Relaxed point defects in Sn7Hf5O24 (P1)

Each is one defect in a periodic cell, named by the atoms that it adds and removes. Nearby atoms may have rearranged, and its site needn't be the most stable one. Unless it was free, the lattice is the bulk crystal's, which may come from another functional.

One O vacancy (Hf15O71Sn21, charge +2), loosely relaxed in r2SCAN+rVV10:
107
Lattice="-6.4536 -1.0653 -9.0827 -4.3822 -5.6743 9.0827 -10.2578 6.738 0.0016" pbc="T T T"
O -10.382 1.416 -8.818
Sn -7.405 -0.692 -7.876
Hf -12.546 3.398 -7.334
O -14.533 3.543 -6.814
O -12.311 1.514 -6.644
O -9.534 1.333 -6.31
O -7.206 -0.328 -5.876
O -11.403 -0.663 -5.446
O -4.447 -0.692 -5.445
O -9.201 -2.728 -5.291
O -12.451 4.006 -5.278
Sn -12.83 0.772 -4.795
Sn -5.771 0.814 -4.781
Hf -14.431 4.143 -4.769
Sn -7.653 -1.74 -4.551
O -16.457 3.636 -4.631
O -14.374 2.043 -4.409
O -7.322 2.048 -4.399
Hf -16.351 1.504 -4.306
Hf -9.316 1.518 -4.305
O -11.3 1.63 -3.768
O -9.025 -0.487 -3.569
O -13.323 -0.591 -3.31
O -6.342 -0.627 -3.334
O -10.816 -2.396 -2.757
O -14.248 4.372 -2.755
O -11.387 4.206 -2.439
O -16.288 2.156 -2.251
O -9.241 2.058 -2.233
Sn -16.61 -1.236 -1.762
Sn -12.84 5.592 -1.797
Sn -9.705 -0.982 -1.69
O -6.153 1.717 -1.661
O -13.231 1.752 -1.654
Hf -11.248 2.312 -1.738
O -9.97 -5.053 -1.642
Hf -18.219 1.956 -1.643
O -18.163 0.041 -1.351
O -4.073 0.152 -1.4
Sn -11.453 -3.718 -1.276
Hf -13.185 -0.356 -1.291
Hf -6.036 -0.366 -1.314
O -11.211 0.21 -1.345
Sn -14.746 3.022 -1.258
Sn -7.699 2.963 -1.261
O -8.053 -0.299 -0.801
O -15.16 -0.225 -0.765
O -1.067 -0.243 -0.792
O -5.924 -2.295 -0.621
O -12.824 -2.25 -0.599
O -9.099 4.406 -0.587
O -9.972 -2.492 -0.324
O -13.329 4.264 -0.29
O -7.756 -4.285 0.286
O -11.019 2.506 0.28
O -11.935 -4.422 0.61
O -8.193 2.243 0.618
O -15.21 2.294 0.627
O -20.046 0.238 0.731
O -5.979 0.243 0.744
O -13.049 0.261 0.763
Sn -13.39 -3.017 1.267
Sn -6.369 -3.027 1.287
O -9.98 -0.152 1.35
Sn -7.967 0.33 1.277
Sn -15.035 0.357 1.283
Sn -9.601 3.697 1.292
O -17.024 -0.155 1.415
O -2.935 -0.139 1.406
O -14.926 -1.733 1.635
Hf -9.897 -2.271 1.744
Hf -2.861 -2.276 1.711
O -7.89 -1.736 1.66
O -11.11 5.034 1.679
Sn -8.287 -5.613 1.796
Sn -11.508 1.135 1.757
Sn -4.463 1.15 1.764
O -11.875 -2.106 2.263
O -4.832 -2.103 2.258
O -9.636 -4.139 2.446
O -12.878 2.596 2.442
O -6.885 -4.358 2.775
O -10.125 2.377 2.779
O -14.816 0.626 3.292
O -7.79 0.618 3.291
O -11.996 0.403 3.639
O -9.802 -1.651 3.787
Hf -11.795 -1.515 4.315
Hf -4.754 -1.509 4.304
Sn -13.393 1.85 4.286
O -13.782 -2.07 4.447
O -6.727 -2.026 4.44
O -4.65 -3.606 4.664
Sn -15.301 -0.754 4.748
Hf -6.63 -4.145 4.771
Sn -8.271 -0.756 4.758
O -8.626 -4.021 5.302
O -11.902 2.783 5.345
O -16.705 0.678 5.442
O -9.691 0.674 5.486
O -13.893 0.476 5.759
O -11.586 -1.34 6.339
O -8.727 -1.512 6.644
O -6.538 -3.531 6.825
Hf -8.527 -3.419 7.341
Hf -13.758 0.592 7.773
O -10.675 -1.47 8.821

One Hf vacancy (Hf14O72Sn21, charge -4), loosely relaxed in r2SCAN+rVV10:
107
Lattice="-6.4536 -1.0653 -9.0827 -4.3822 -5.6743 9.0827 -10.2578 6.738 0.0016" pbc="T T T"
O -10.432 1.35 -8.81
Sn -7.381 -0.734 -7.824
Hf -12.557 3.414 -7.344
O -14.538 3.565 -6.829
O -12.355 1.548 -6.704
O -9.488 1.348 -6.339
O -7.198 -0.443 -5.8
O -4.436 -0.711 -5.483
O -11.208 -0.392 -5.361
O -9.047 -2.805 -5.321
O -12.453 4.042 -5.309
Sn -12.783 0.731 -4.824
Sn -5.809 0.762 -4.775
Hf -14.434 4.156 -4.756
O -16.4 3.625 -4.614
O -14.312 2.045 -4.46
O -7.377 2.023 -4.424
Sn -7.726 -1.83 -4.31
Hf -16.297 1.521 -4.305
Hf -9.425 1.451 -4.333
O -11.358 1.741 -3.74
O -9.015 -0.349 -3.548
O -6.297 -0.628 -3.301
O -13.444 -0.504 -3.324
O -14.204 4.339 -2.754
O -8.264 -2.606 -2.436
O -11.334 -2.062 -2.435
O -11.389 4.218 -2.435
O -16.208 2.116 -2.253
O -9.237 2.163 -2.281
Sn -16.593 -1.157 -1.762
Sn -9.642 -1.157 -1.766
Hf -18.208 2.253 -1.758
Sn -12.817 5.608 -1.759
Hf -11.232 2.319 -1.723
O -9.948 -4.995 -1.632
O -13.176 1.695 -1.619
O -6.191 1.712 -1.644
Hf -12.926 -0.509 -1.392
O -18.127 0.131 -1.392
O -4.112 0.113 -1.366
Sn -11.492 -3.702 -1.277
Hf -6.081 -0.407 -1.29
O -11.043 0.262 -1.313
Sn -7.702 3.001 -1.278
Sn -14.671 3 -1.227
O -15.016 -0.303 -0.813
O -8.086 -0.262 -0.774
O -1.013 -0.212 -0.798
O -5.896 -2.324 -0.649
O -9.068 4.469 -0.596
O -12.983 -2.339 -0.523
O -13.274 4.244 -0.273
O -10.063 -2.509 -0.208
O -7.759 -4.275 0.259
O -10.962 2.491 0.282
O -11.95 -4.474 0.612
O -15.236 2.214 0.583
O -8.199 2.269 0.604
O -12.964 0.191 0.715
O -20.018 0.259 0.749
O -6.005 0.25 0.748
Sn -14.96 0.298 1.203
Sn -13.415 -3.064 1.277
Sn -6.379 -3.04 1.278
Sn -7.989 0.331 1.253
Sn -9.606 3.724 1.273
O -16.991 -0.147 1.355
O -9.983 -0.141 1.418
O -2.921 -0.123 1.365
O -14.941 -1.764 1.631
O -7.926 -1.747 1.617
O -11.098 5.021 1.582
Sn -11.508 1.147 1.75
Sn -8.248 -5.599 1.78
Hf -9.915 -2.269 1.784
Sn -4.474 1.1 1.804
Hf -2.969 -2.196 1.912
O -4.886 -2.087 2.069
O -11.902 -2.126 2.263
O -12.897 2.552 2.387
O -9.643 -4.151 2.461
O -6.868 -4.395 2.757
O -10.117 2.394 2.776
O -14.765 0.558 3.226
O -7.787 0.618 3.256
O -12.002 0.367 3.61
O -9.864 -1.643 3.812
Hf -11.856 -1.549 4.319
Sn -13.376 1.84 4.26
O -13.839 -2.056 4.416
O -6.94 -2.101 4.388
Hf -6.543 -3.959 4.757
O -4.618 -3.771 4.76
Sn -8.279 -0.76 4.755
Sn -15.329 -0.702 4.76
O -8.675 -4.104 5.339
O -11.826 2.665 5.307
O -9.69 0.667 5.449
O -16.73 0.695 5.454
O -13.853 0.438 5.761
O -11.573 -1.317 6.326
O -8.794 -1.538 6.649
O -6.577 -3.565 6.87
Hf -8.563 -3.442 7.32
Hf -13.666 0.696 7.761
O -10.683 -1.431 8.806

One Hf vacancy (Hf14O72Sn21, charge -3, atomic moments summing to 0.8 μB), loosely relaxed in r2SCAN+rVV10:
107
Lattice="-6.4536 -1.0653 -9.0827 -4.3822 -5.6743 9.0827 -10.2578 6.738 0.0016" pbc="T T T"
O -10.427 1.361 -8.811
Sn -7.384 -0.735 -7.82
Hf -12.556 3.412 -7.34
O -14.537 3.561 -6.825
O -12.336 1.536 -6.687
O -9.508 1.331 -6.326
O -7.205 -0.442 -5.795
O -4.433 -0.707 -5.479
O -11.218 -0.425 -5.369
O -9.047 -2.804 -5.338
O -12.455 4.037 -5.303
Sn -12.799 0.745 -4.816
Sn -5.8 0.767 -4.784
Hf -14.436 4.159 -4.756
O -16.411 3.633 -4.622
O -14.324 2.049 -4.454
O -7.36 2.03 -4.42
Sn -7.715 -1.816 -4.297
Hf -16.311 1.528 -4.305
Hf -9.392 1.47 -4.317
O -11.344 1.722 -3.756
O -9.023 -0.353 -3.556
O -6.289 -0.613 -3.304
O -13.436 -0.51 -3.328
O -14.207 4.343 -2.753
O -8.268 -2.606 -2.445
O -11.334 -2.071 -2.443
O -11.393 4.212 -2.44
O -16.221 2.119 -2.256
O -9.233 2.162 -2.274
Sn -16.596 -1.153 -1.756
Sn -9.644 -1.16 -1.764
Hf -18.222 2.253 -1.758
Sn -12.817 5.607 -1.763
Hf -11.23 2.314 -1.724
O -9.957 -5 -1.63
O -13.177 1.695 -1.628
O -6.182 1.717 -1.645
Hf -12.932 -0.508 -1.383
O -18.132 0.134 -1.39
O -4.105 0.123 -1.376
Sn -11.493 -3.702 -1.267
Hf -6.078 -0.402 -1.293
O -11.046 0.258 -1.315
Sn -7.696 3.004 -1.271
Sn -14.679 2.994 -1.238
O -15.018 -0.299 -0.811
O -8.084 -0.26 -0.779
O -1.019 -0.222 -0.789
O -5.891 -2.32 -0.647
O -9.07 4.467 -0.589
O -12.981 -2.34 -0.515
O -13.28 4.241 -0.277
O -10.062 -2.509 -0.209
O -7.763 -4.279 0.259
O -10.963 2.495 0.278
O -11.961 -4.476 0.621
O -15.231 2.22 0.586
O -8.19 2.271 0.611
O -12.967 0.194 0.717
O -6.004 0.248 0.747
O -20.023 0.251 0.754
Sn -14.963 0.3 1.206
Sn -7.991 0.329 1.249
Sn -13.415 -3.062 1.292
Sn -6.386 -3.046 1.267
Sn -9.606 3.721 1.278
O -16.991 -0.152 1.361
O -9.982 -0.144 1.416
O -2.927 -0.133 1.367
O -14.94 -1.763 1.642
O -7.923 -1.747 1.62
O -11.112 5.015 1.607
Sn -11.505 1.147 1.744
Sn -8.25 -5.603 1.779
Hf -9.914 -2.272 1.78
Sn -4.474 1.102 1.777
Hf -2.983 -2.218 1.857
O -4.894 -2.083 2.073
O -11.898 -2.13 2.273
O -12.898 2.556 2.388
O -9.642 -4.153 2.455
O -6.868 -4.391 2.761
O -10.117 2.39 2.776
O -14.771 0.567 3.232
O -7.772 0.612 3.255
O -11.998 0.368 3.607
O -9.848 -1.643 3.811
Hf -11.843 -1.541 4.325
Sn -13.369 1.829 4.257
O -13.825 -2.053 4.42
O -6.941 -2.107 4.382
Hf -6.535 -4.004 4.763
O -4.612 -3.759 4.755
Sn -15.324 -0.711 4.758
Sn -8.293 -0.737 4.759
O -8.658 -4.08 5.322
O -11.838 2.674 5.304
O -16.725 0.695 5.451
O -9.698 0.676 5.452
O -13.862 0.446 5.76
O -11.573 -1.312 6.332
O -8.789 -1.53 6.641
O -6.572 -3.561 6.86
Hf -8.558 -3.431 7.322
Hf -13.668 0.692 7.765
O -10.675 -1.432 8.812

One Sn vacancy (Hf15O72Sn20, charge -4), loosely relaxed in r2SCAN+rVV10:
107
Lattice="-6.4536 -1.0653 -9.0827 -4.3822 -5.6743 9.0827 -10.2578 6.738 0.0016" pbc="T T T"
O -10.419 1.419 -8.847
Sn -7.396 -0.714 -7.772
Hf -12.557 3.415 -7.312
O -14.525 3.563 -6.841
O -12.319 1.519 -6.677
O -9.608 1.355 -6.34
O -7.308 -0.202 -5.891
O -11.443 -0.683 -5.495
O -4.376 -0.683 -5.506
O -12.452 4.024 -5.3
Sn -5.866 0.661 -4.821
Sn -12.79 0.757 -4.813
O -16.335 3.539 -4.695
Hf -14.529 4.165 -4.741
O -14.283 2.023 -4.421
O -7.296 2.08 -4.378
Hf -9.244 1.416 -4.329
Hf -16.325 1.62 -4.322
O -11.286 1.675 -3.809
O -9.273 -0.325 -3.57
O -13.314 -0.593 -3.316
O -6.131 -0.534 -3.27
O -11.046 -2.39 -2.733
O -14.182 4.341 -2.737
O -11.407 4.168 -2.412
O -9.2 2.167 -2.271
O -16.209 2.102 -2.237
O -8.185 -2.585 -2.13
Sn -9.55 -1.18 -1.814
Sn -16.615 -1.133 -1.772
Hf -11.179 2.233 -1.78
Hf -18.221 2.306 -1.79
Sn -12.825 5.591 -1.718
O -9.968 -5.005 -1.632
O -13.18 1.715 -1.634
O -6.18 1.741 -1.608
Hf -6.12 -0.428 -1.375
O -18.149 0.112 -1.36
O -11.11 0.137 -1.372
O -4.092 0.142 -1.357
Sn -11.497 -3.729 -1.261
Hf -13.063 -0.389 -1.312
Sn -7.685 3.023 -1.251
Sn -14.69 3.011 -1.242
O -15.077 -0.251 -0.774
O -8.088 -0.179 -0.763
O -1.031 -0.222 -0.76
O -12.924 -2.283 -0.598
O -5.811 -2.291 -0.575
O -9.075 4.467 -0.583
O -10.193 -2.438 -0.226
O -13.309 4.236 -0.241
O -10.958 2.457 0.245
O -7.743 -4.279 0.263
O -12.003 -4.462 0.587
O -15.206 2.247 0.619
O -8.171 2.292 0.633
O -13.002 0.229 0.759
O -5.99 0.248 0.753
O -20.036 0.257 0.753
Sn -13.407 -3.044 1.256
Sn -6.374 -3.035 1.255
Sn -14.998 0.33 1.261
Sn -7.972 0.344 1.251
Sn -9.6 3.713 1.28
O -16.994 -0.146 1.39
O -9.971 -0.14 1.416
O -2.955 -0.143 1.362
O -14.922 -1.739 1.63
O -7.905 -1.742 1.615
O -11.108 4.999 1.599
Sn -4.471 1.134 1.729
Sn -8.26 -5.587 1.753
Hf -9.907 -2.268 1.753
Sn -11.491 1.141 1.76
Hf -2.855 -2.223 1.863
O -4.896 -2.125 2.242
O -11.897 -2.14 2.27
O -9.597 -4.119 2.443
O -12.889 2.553 2.411
O -6.859 -4.367 2.759
O -10.111 2.361 2.752
O -14.822 0.598 3.283
O -7.774 0.602 3.272
O -12.03 0.363 3.609
O -2.865 -1.754 3.761
O -9.818 -1.626 3.792
Hf -11.815 -1.541 4.328
Hf -4.679 -1.513 4.317
Sn -13.406 1.832 4.276
O -6.767 -2.051 4.422
O -13.79 -2.032 4.432
O -4.686 -3.653 4.674
Hf -6.688 -4.138 4.765
Sn -15.327 -0.77 4.784
Sn -8.278 -0.753 4.769
O -8.671 -4.037 5.266
O -11.876 2.649 5.305
O -16.707 0.684 5.484
O -9.642 0.684 5.465
O -13.923 0.484 5.776
O -11.581 -1.293 6.336
O -8.779 -1.527 6.643
O -6.577 -3.551 6.822
Hf -8.586 -3.459 7.299
Hf -13.669 0.704 7.792
O -10.668 -1.405 8.822

One Sn vacancy (Hf15O72Sn20, charge -3, atomic moments summing to 0.8 μB), relaxed in r2SCAN+rVV10:
107
Lattice="-6.4536 -1.0653 -9.0827 -4.3822 -5.6743 9.0827 -10.2578 6.738 0.0016" pbc="T T T"
O -10.404 1.414 -8.824
Sn -7.421 -0.748 -7.9
Hf -12.562 3.419 -7.311
O -14.53 3.563 -6.843
O -12.279 1.529 -6.659
O -9.512 1.293 -6.331
O -7.336 -0.249 -5.887
O -11.435 -0.672 -5.49
O -4.453 -0.691 -5.52
O -12.466 4.032 -5.303
Sn -5.79 0.737 -4.764
Sn -12.802 0.756 -4.808
O -16.354 3.537 -4.701
Hf -14.544 4.153 -4.747
O -14.294 2.025 -4.424
O -7.313 2.044 -4.431
Hf -9.291 1.436 -4.285
Hf -16.332 1.612 -4.32
O -11.308 1.683 -3.799
O -9.272 -0.322 -3.57
O -13.311 -0.592 -3.31
O -6.167 -0.53 -3.304
O -11.027 -2.391 -2.727
O -14.214 4.341 -2.743
O -11.422 4.164 -2.434
O -9.209 2.175 -2.261
O -16.214 2.104 -2.235
O -8.163 -2.564 -2.122
Sn -9.549 -1.173 -1.804
Sn -16.607 -1.14 -1.774
Hf -11.198 2.247 -1.763
Hf -18.22 2.32 -1.786
Sn -12.844 5.581 -1.754
O -9.963 -5.009 -1.625
O -13.188 1.713 -1.624
O -6.174 1.739 -1.631
Hf -6.129 -0.437 -1.381
O -18.138 0.111 -1.363
O -11.108 0.142 -1.369
O -4.104 0.14 -1.38
Sn -11.485 -3.726 -1.255
Hf -13.064 -0.392 -1.307
Sn -14.699 3.009 -1.236
Sn -7.682 3.019 -1.242
O -15.076 -0.257 -0.766
O -8.086 -0.168 -0.762
O -1.031 -0.236 -0.822
O -12.912 -2.292 -0.586
O -5.811 -2.286 -0.565
O -9.077 4.467 -0.582
O -13.302 4.239 -0.256
O -10.184 -2.443 -0.221
O -7.76 -4.274 0.275
O -10.965 2.469 0.255
O -11.99 -4.474 0.608
O -15.209 2.25 0.63
O -8.164 2.295 0.642
O -20.054 0.253 0.747
O -5.985 0.255 0.743
O -13.003 0.226 0.763
Sn -13.402 -3.037 1.269
Sn -6.377 -3.038 1.264
O -2.955 -0.149 1.339
Sn -15.002 0.328 1.261
Sn -7.966 0.345 1.254
Sn -9.6 3.712 1.281
O -17.003 -0.143 1.396
O -9.966 -0.144 1.42
O -14.922 -1.745 1.645
O -7.903 -1.742 1.624
O -11.108 5.021 1.61
Sn -4.47 1.127 1.737
Sn -8.275 -5.59 1.753
Hf -9.902 -2.262 1.756
Sn -11.488 1.137 1.758
Hf -2.873 -2.244 1.851
O -4.895 -2.124 2.249
O -11.891 -2.134 2.269
O -12.884 2.551 2.415
O -9.652 -4.139 2.459
O -6.891 -4.362 2.775
O -10.113 2.362 2.75
O -14.823 0.607 3.28
O -7.769 0.6 3.272
O -12.021 0.362 3.61
O -2.847 -1.722 3.738
O -9.814 -1.644 3.803
Hf -11.819 -1.532 4.322
Hf -4.658 -1.494 4.322
Sn -13.397 1.825 4.275
O -13.793 -2.032 4.421
O -6.746 -2.04 4.43
O -4.658 -3.639 4.676
Hf -6.644 -4.116 4.776
Sn -15.333 -0.767 4.769
Sn -8.27 -0.755 4.773
O -8.635 -4.007 5.283
O -11.88 2.655 5.312
O -16.721 0.686 5.461
O -9.643 0.676 5.463
O -13.92 0.475 5.764
O -11.579 -1.311 6.331
O -8.768 -1.529 6.649
O -6.564 -3.554 6.84
Hf -8.572 -3.449 7.329
Hf -13.64 0.695 7.764
O -10.66 -1.412 8.82

One interstitial O atom (Hf15O73Sn21, charge -2), loosely relaxed in r2SCAN+rVV10:
109
Lattice="-6.4536 -1.0653 -9.0827 -4.3822 -5.6743 9.0827 -10.2578 6.738 0.0016" pbc="T T T"
O -10.373 1.453 -8.886
Sn -7.353 -0.787 -7.872
Hf -12.551 3.409 -7.353
O -14.529 3.507 -6.81
O -12.287 1.519 -6.714
O -9.544 1.304 -6.32
O -7.201 -0.47 -5.835
O -11.403 -0.678 -5.545
O -4.413 -0.706 -5.483
O -9.244 -2.719 -5.303
O -12.443 3.994 -5.302
Sn -12.819 0.766 -4.886
Sn -5.792 0.744 -4.82
Hf -14.43 4.143 -4.765
O -16.434 3.635 -4.675
O -14.354 2.043 -4.45
O -7.304 2.027 -4.373
Sn -7.715 -1.812 -4.336
Hf -16.349 1.538 -4.283
Hf -9.334 1.555 -4.307
O -11.317 1.67 -3.835
O -9.116 -0.384 -3.645
O -13.235 -0.544 -3.428
O -6.309 -0.585 -3.329
O -11.023 -2.411 -2.756
O -14.238 4.359 -2.751
O -8.202 -2.575 -2.484
O -11.435 4.126 -2.438
O -16.274 2.165 -2.268
O -9.269 2.074 -2.234
O -14.47 -2.223 -2.105
Sn -16.63 -1.193 -1.788
Sn -9.617 -1.15 -1.769
Sn -12.824 5.619 -1.761
O -13.26 1.663 -1.654
Hf -11.287 2.184 -1.734
Hf -18.286 2.273 -1.736
O -9.968 -5.079 -1.648
O -6.215 1.725 -1.573
O -11.194 0.086 -1.46
Hf -13.219 -0.567 -1.376
O -18.091 0.184 -1.368
O -4.086 0.201 -1.424
Sn -11.485 -3.794 -1.256
Hf -6.032 -0.357 -1.31
Sn -14.726 2.993 -1.258
Sn -7.764 3.005 -1.243
O -8.064 -0.262 -0.797
O -0.97 -0.304 -0.805
O -15.176 -0.176 -0.752
O -5.842 -2.278 -0.589
O -9.16 4.387 -0.456
O -12.608 -2.244 -0.391
O -9.967 -2.588 -0.326
O -13.313 4.242 -0.278
O -7.724 -4.286 0.264
O -11.026 2.408 0.284
O -11.947 -4.515 0.641
O -8.195 2.229 0.644
O -15.186 2.295 0.646
O -19.999 0.193 0.723
O -13.045 0.201 0.732
O -5.977 0.217 0.752
Sn -13.361 -3.034 1.318
Sn -6.371 -3.034 1.273
O -10.007 -0.182 1.274
O -2.92 -0.172 1.349
Sn -15.012 0.339 1.256
Sn -7.986 0.289 1.253
Sn -9.631 3.627 1.341
O -17.011 -0.164 1.409
O -14.927 -1.758 1.626
O -7.906 -1.771 1.598
Sn -8.269 -5.607 1.748
Hf -9.946 -2.283 1.713
Hf -2.885 -2.293 1.745
Sn -4.431 1.148 1.671
O -11.135 4.956 1.682
Sn -11.533 1.045 1.778
O -4.856 -2.121 2.258
O -9.65 -4.165 2.427
O -11.863 -2.163 2.378
O -12.884 2.551 2.43
O -6.893 -4.367 2.773
O -10.149 2.308 2.803
O -14.834 0.588 3.27
O -7.792 0.585 3.26
O -9.739 -1.53 3.621
O -12.011 0.326 3.679
Hf -4.791 -1.487 4.309
Sn -13.41 1.809 4.268
O -6.763 -2.058 4.406
O -13.723 -2.038 4.46
Hf -11.611 -1.558 4.533
O -4.667 -3.613 4.623
Hf -6.636 -4.171 4.791
Sn -15.294 -0.796 4.773
Sn -8.282 -0.781 4.843
O -8.647 -4.033 5.269
O -11.893 2.696 5.293
O -16.76 0.633 5.424
O -9.634 0.704 5.488
O -14.079 0.588 5.751
O -10.01 -1.852 6.031
O -12.184 -1.003 6.539
O -6.6 -3.542 6.818
Hf -8.672 -3.178 7.207
Hf -13.552 0.526 7.7
O -10.666 -1.458 8.784

One interstitial O atom (Hf15O73Sn21, charge -1, atomic moments summing to 0.9 μB), loosely relaxed in r2SCAN+rVV10:
109
Lattice="-6.4536 -1.0653 -9.0827 -4.3822 -5.6743 9.0827 -10.2578 6.738 0.0016" pbc="T T T"
O -10.383 1.435 -8.867
Sn -7.37 -0.762 -7.856
Hf -12.556 3.414 -7.34
O -14.534 3.518 -6.806
O -12.287 1.52 -6.709
O -9.539 1.308 -6.315
O -7.215 -0.45 -5.822
O -11.415 -0.68 -5.525
O -4.419 -0.705 -5.489
O -9.229 -2.726 -5.306
O -12.45 3.994 -5.294
Sn -12.808 0.789 -4.875
Sn -5.791 0.749 -4.818
Hf -14.441 4.149 -4.763
O -16.438 3.622 -4.66
O -14.353 2.043 -4.441
O -7.281 2.063 -4.351
Sn -7.71 -1.813 -4.333
Hf -16.341 1.518 -4.288
Hf -9.313 1.553 -4.306
O -11.299 1.675 -3.828
O -9.114 -0.382 -3.642
O -13.257 -0.521 -3.413
O -6.307 -0.587 -3.329
O -11.029 -2.4 -2.763
O -14.243 4.359 -2.748
O -8.207 -2.571 -2.473
O -11.425 4.141 -2.443
O -16.268 2.131 -2.261
O -9.257 2.088 -2.239
Sn -16.694 -1.144 -1.751
Sn -9.624 -1.149 -1.775
Sn -12.824 5.613 -1.77
O -13.243 1.677 -1.653
Hf -11.263 2.217 -1.739
Hf -18.278 2.277 -1.743
O -9.969 -5.059 -1.646
O -6.222 1.699 -1.564
Hf -13.178 -0.5 -1.379
O -11.181 0.107 -1.44
O -4.097 0.179 -1.421
Sn -11.492 -3.787 -1.266
Hf -6.056 -0.382 -1.309
O -18.139 0.192 -1.347
Sn -14.727 2.993 -1.261
Sn -7.752 2.998 -1.233
O -8.076 -0.268 -0.791
O -0.994 -0.285 -0.796
O -15.153 -0.246 -0.776
O -5.853 -2.294 -0.589
O -12.724 -2.265 -0.476
O -9.157 4.4 -0.487
O -10.036 -2.545 -0.306
O -13.313 4.241 -0.285
O -7.751 -4.265 0.262
O -11.021 2.43 0.278
O -11.956 -4.493 0.636
O -8.2 2.237 0.645
O -15.201 2.27 0.626
O -20.02 0.208 0.728
O -13.038 0.207 0.72
O -5.979 0.208 0.755
Sn -7.985 0.301 1.247
Sn -13.371 -3.036 1.306
Sn -6.37 -3.041 1.276
O -9.998 -0.176 1.324
Sn -15.009 0.328 1.251
Sn -9.626 3.65 1.33
O -17.01 -0.159 1.396
O -2.927 -0.168 1.358
O -14.927 -1.757 1.631
O -7.902 -1.762 1.618
Sn -8.273 -5.605 1.743
Hf -9.927 -2.283 1.722
Hf -2.872 -2.291 1.734
Sn -4.441 1.138 1.695
O -11.129 4.974 1.677
Sn -11.527 1.068 1.761
O -4.843 -2.129 2.248
O -11.866 -2.145 2.347
O -9.656 -4.163 2.429
O -12.886 2.553 2.422
O -6.892 -4.374 2.765
O -10.15 2.325 2.798
O -14.829 0.592 3.265
O -7.791 0.613 3.254
O -9.749 -1.579 3.693
O -12.017 0.337 3.652
Hf -4.767 -1.499 4.298
Sn -13.41 1.816 4.266
O -6.741 -2.059 4.375
O -13.729 -2.032 4.432
Hf -11.666 -1.526 4.47
O -4.661 -3.616 4.627
Hf -6.631 -4.172 4.781
Sn -15.298 -0.785 4.763
Sn -8.236 -0.755 4.773
O -8.64 -4.039 5.266
O -11.884 2.682 5.295
O -16.756 0.633 5.418
O -9.652 0.655 5.49
O -14.046 0.568 5.751
O -9.892 -1.852 6.249
O -12.095 -1.056 6.482
O -6.567 -3.603 6.819
O -7.977 -1.316 6.843
Hf -8.634 -3.311 7.25
Hf -13.61 0.561 7.721
O -10.709 -1.429 8.812

One interstitial Hf atom (Hf16O72Sn21, charge +4), loosely relaxed in r2SCAN+rVV10:
109
Lattice="-6.4536 -1.0653 -9.0827 -4.3822 -5.6743 9.0827 -10.2578 6.738 0.0016" pbc="T T T"
O -10.425 1.424 -8.81
Sn -7.393 -0.691 -7.804
Hf -12.541 3.375 -7.324
O -14.506 3.595 -6.804
O -12.315 1.531 -6.645
O -9.559 1.309 -6.316
O -7.173 -0.394 -5.815
O -11.456 -0.668 -5.464
O -4.419 -0.655 -5.384
O -9.192 -2.727 -5.255
O -12.447 4.072 -5.309
Sn -12.839 0.779 -4.795
Hf -14.436 4.168 -4.75
Sn -5.818 0.84 -4.744
O -16.428 3.638 -4.561
Sn -7.677 -1.734 -4.369
O -14.365 2.064 -4.352
O -7.378 2.064 -4.44
Hf -16.332 1.541 -4.279
Hf -9.372 1.543 -4.313
O -11.358 1.688 -3.758
O -9.147 -0.364 -3.665
O -18.343 1.724 -3.713
O -13.349 -0.603 -3.335
O -6.32 -0.531 -3.308
O -10.983 -2.349 -2.726
O -14.227 4.434 -2.732
O -8.116 -2.374 -2.451
O -11.437 4.186 -2.345
O -9.273 2.1 -2.237
O -16.325 2.123 -2.064
Hf -8.282 -4.193 -1.858
Sn -9.608 -1.044 -1.775
O -10.043 -5.032 -1.662
Hf -11.239 2.272 -1.703
Sn -12.817 5.653 -1.704
O -13.257 1.715 -1.595
O -6.175 1.715 -1.634
Hf -13.09 -0.404 -1.353
O -18.098 0.082 -1.42
O -11.156 0.162 -1.372
Sn -11.535 -3.706 -1.264
Hf -6.1 -0.392 -1.298
O -4.112 0.137 -1.34
Sn -14.637 3.135 -1.254
Sn -7.742 2.921 -1.223
O -15.155 -0.367 -0.835
O -8.085 -0.183 -0.76
O -1.019 -0.225 -0.729
O -12.884 -2.269 -0.572
O -9.071 4.44 -0.566
O -5.839 -2.314 -0.515
O -9.939 -2.571 -0.353
Hf -16.603 0.91 -0.405
O -13.287 4.269 -0.221
O -7.706 -4.365 0.193
O -10.986 2.508 0.315
O -11.943 -4.435 0.627
O -15.239 2.104 0.606
O -12.922 0.223 0.744
O -8.176 2.292 0.681
O -5.995 0.218 0.77
O -20.008 0.277 0.767
Sn -13.407 -3.08 1.273
Sn -7.979 0.357 1.272
Sn -9.576 3.735 1.308
Sn -6.366 -2.934 1.364
O -9.982 -0.143 1.381
O -2.927 -0.148 1.416
O -16.937 -0.042 1.371
O -7.93 -1.731 1.649
Sn -14.672 0.277 1.623
Hf -9.947 -2.244 1.708
O -14.903 -1.728 1.672
O -11.075 5.036 1.702
Hf -2.803 -2.255 1.803
Sn -4.473 1.121 1.759
Sn -11.447 1.174 1.806
Sn -8.362 -5.559 1.903
O -11.918 -2.095 2.229
O -4.795 -2.135 2.284
O -12.964 2.529 2.441
O -9.676 -4.102 2.464
O -6.905 -4.331 2.743
O -10.132 2.426 2.831
O -7.815 0.654 3.276
O -14.927 0.705 3.49
O -12.084 0.397 3.622
O -9.839 -1.642 3.768
Hf -11.846 -1.542 4.256
Hf -4.738 -1.48 4.341
O -6.717 -2.051 4.378
O -13.837 -2.02 4.407
Sn -13.395 1.866 4.373
O -4.644 -3.585 4.715
Sn -8.251 -0.781 4.673
Hf -6.625 -4.155 4.787
Sn -15.341 -0.78 4.887
O -8.623 -4.037 5.295
O -9.697 0.657 5.446
O -16.703 0.685 5.522
O -13.881 0.472 5.828
O -11.685 -1.437 6.298
O -8.696 -1.6 6.54
O -6.563 -3.567 6.829
Sn -10.189 -0.406 7.108
Hf -8.55 -3.485 7.344
Hf -13.704 0.64 7.821
O -10.679 -1.435 8.798
